Relaxed point defects in ZnGeP2 (I-42d)

Each is one defect in a periodic cell, named by the atoms that it adds and removes. Nearby atoms may have rearranged, and its site needn't be the most stable one. Unless it was free, the lattice is the bulk crystal's, which may come from another functional.

Ga in place of one Ge atom (GaGe11P24Zn12, charge +1), relaxed in r2SCAN:
48
Lattice="2.7232 -8.1696 -5.3651 2.7232 8.1696 -5.3651 8.1696 -2.7232 5.3651" pbc="T T T"
Zn 5.394 -2.724 -8.115
P 6.248 -0.822 -6.99
P 4.629 0.843 -6.982
P 4.082 -4.067 -6.733
Ge 5.478 -5.397 -5.446
Zn 2.721 -2.747 -5.34
Zn 8.182 2.72 -5.337
Zn 8.37 -2.949 -5.106
Ga 5.441 -0.017 -4.925
P 4.123 -6.72 -4.154
P 12.214 -4.146 -4.146
P 6.742 -4.083 -3.992
P 9.593 -1.346 -3.981
P 4.167 4.108 -3.973
P 4.027 -1.444 -3.897
P 6.875 1.409 -3.918
Ge 5.382 -8.059 -2.752
Zn 2.772 -5.417 -2.744
Zn 8.175 -5.448 -2.673
Ge 10.953 -2.829 -2.732
Ge 5.405 -2.753 -2.608
Zn 2.708 -0.023 -2.607
Zn 8.165 -0.043 -2.629
Ge 5.487 2.715 -2.648
P 9.53 -9.495 -1.359
P 9.551 1.349 -1.363
P 6.782 -6.821 -1.339
P 4.07 -4.108 -1.289
P 9.558 -4.074 -1.33
P 1.331 -1.396 -1.305
P 6.795 -1.406 -1.302
P 4.109 1.387 -1.342
P 6.833 4.072 -1.346
Zn 10.875 -10.872 -0.02
Ge 8.162 -8.168 -0.023
Ge 2.727 -2.712 0.002
Ge 8.19 -2.732 0.002
Zn 5.423 -0.017 0.032
Ge 8.149 2.665 -0.043
Zn 10.77 0.2 0.224
P 6.835 -4.071 1.346
P 6.815 1.351 1.337
P 9.488 -6.826 1.351
P 9.535 -1.393 1.368
P 4.014 -1.344 1.382
Ge 8.171 -5.441 2.678
Zn 5.451 -2.695 2.671
Ge 8.178 0.014 2.675

Ga in place of one Ge atom (GaGe31P64Zn32, charge -1), relaxed in r2SCAN:
128
Lattice="0 -10.8928 -10.7303 -10.8928 0 -10.7303 10.8928 0 -10.7303" pbc="T T T"
P -1.366 -9.557 -28.169
Zn -2.709 -8.184 -26.845
Zn 2.711 -8.182 -26.811
Ge -0.002 -5.46 -26.826
P -4.096 -9.537 -25.481
P 1.34 -9.524 -25.484
P -1.337 -6.819 -25.48
Ge 0.031 -8.179 -24.151
Zn 2.707 -10.866 -24.149
Ge -5.441 -8.175 -24.15
Ge 5.442 -8.17 -24.141
Zn -2.719 -5.453 -24.149
Zn 2.72 -5.452 -24.144
Ge 0.001 -2.727 -24.14
P -6.807 -9.508 -22.803
P -1.358 -9.51 -22.813
P 4.085 -9.509 -22.795
P -4.085 -6.832 -22.801
P 1.357 -6.821 -22.79
P -1.368 -4.064 -22.8
Ge -8.175 -8.179 -21.454
Ge -2.715 -8.177 -21.469
Ge 2.724 -8.164 -21.46
Ge 8.164 -8.169 -21.459
Zn -0.002 -5.445 -21.46
Zn -0.003 0 -21.453
P -9.51 -9.535 -20.11
P -4.063 -9.53 -20.123
P 1.381 -9.532 -20.121
P 6.821 -9.536 -20.129
P -6.833 -6.809 -20.12
P -1.389 -6.807 -20.12
P 4.064 -6.808 -20.113
P -4.065 -4.086 -20.121
P 1.381 -4.087 -20.124
P -1.388 -1.359 -20.11
Ge 2.725 -10.89 -18.78
Ge 8.177 -10.864 -18.77
Zn -5.454 -8.177 -18.779
Zn -0.002 -8.167 -18.783
Zn 5.452 -8.17 -18.779
Zn 10.865 -8.185 -18.774
Ge -8.175 -5.452 -18.773
Ge 8.169 -5.451 -18.777
Ge -2.721 -5.442 -18.774
Ge 2.721 -5.442 -18.778
Zn 0.024 -2.708 -18.775
Zn 5.436 -2.723 -18.78
Ge 2.712 -0.03 -18.769
P -6.818 -9.557 -17.441
P -1.365 -9.554 -17.439
P 4.086 -9.552 -17.433
P -9.536 -6.798 -17.442
P -4.091 -6.785 -17.441
P 1.357 -6.786 -17.436
P 6.81 -6.789 -17.43
P -6.806 -4.11 -17.439
P -1.361 -4.096 -17.441
P 4.079 -4.104 -17.43
P -4.079 -1.338 -17.441
P 1.362 -1.338 -17.438
Zn -2.728 -8.168 -16.1
Zn 2.723 -8.165 -16.096
Ge -5.449 -5.449 -16.09
Ge -0.001 -5.436 -16.097
Ge 5.445 -5.447 -16.106
Zn -2.714 -2.712 -16.082
Zn 2.706 -2.71 -16.114
Zn 8.165 -2.727 -16.095
Ge -5.436 -0.002 -16.096
Ga -0.001 -0.001 -16.091
Ge 5.433 0.001 -16.095
P -4.111 -9.532 -14.756
P 1.336 -9.529 -14.752
P -6.788 -6.81 -14.758
P -1.343 -6.805 -14.757
P 4.109 -6.805 -14.752
P -9.555 -4.088 -14.757
P -4.111 -4.083 -14.759
P 1.333 -4.077 -14.75
P 6.78 -4.089 -14.752
P -6.788 -1.361 -14.756
P -1.343 -1.37 -14.754
P 4.092 -1.357 -14.751
Ge -0.006 -8.166 -13.41
Zn -2.726 -5.439 -13.415
Zn 2.715 -5.443 -13.42
Ge -5.446 -2.722 -13.411
Ge -0.034 -2.716 -13.421
Ge 5.437 -2.719 -13.419
Zn -2.71 -0.029 -13.419
Zn 8.163 0 -13.414
P -1.365 -9.511 -12.071
P -4.086 -6.828 -12.075
P 1.363 -6.832 -12.069
P -6.812 -4.065 -12.075
P -1.361 -4.074 -12.061
P 4.081 -4.064 -12.073
P -9.534 -1.382 -12.07
P -4.09 -1.385 -12.064
P 1.355 -1.386 -12.082
P 6.802 -1.387 -12.072
Zn -5.448 -5.446 -10.732
Zn -0.001 -5.449 -10.73
Zn 5.444 -5.448 -10.734
Ge -8.168 -2.724 -10.729
Ge -2.726 -2.73 -10.73
Ge 2.713 -2.719 -10.738
Ge 8.172 -2.715 -10.725
Zn -5.447 0 -10.735
Zn -0.001 -0.002 -10.741
Zn 5.443 0 -10.735
P -1.385 -6.806 -9.393
P -4.068 -4.085 -9.383
P 1.385 -4.088 -9.389
P -6.825 -1.357 -9.398
P -1.385 -1.363 -9.389
P 4.059 -1.365 -9.392
Zn -0.002 -2.728 -8.051
Ge -2.729 -0.004 -8.05
Zn 5.449 -2.718 -8.048
P -1.362 -4.109 -6.703
P -4.09 -1.342 -6.703
P 1.361 -1.34 -6.709
Zn 2.725 -2.726 -5.369
Ge -0.002 -0.001 -5.366
P -1.341 -1.363 -4.022
Zn 2.723 0 -2.683
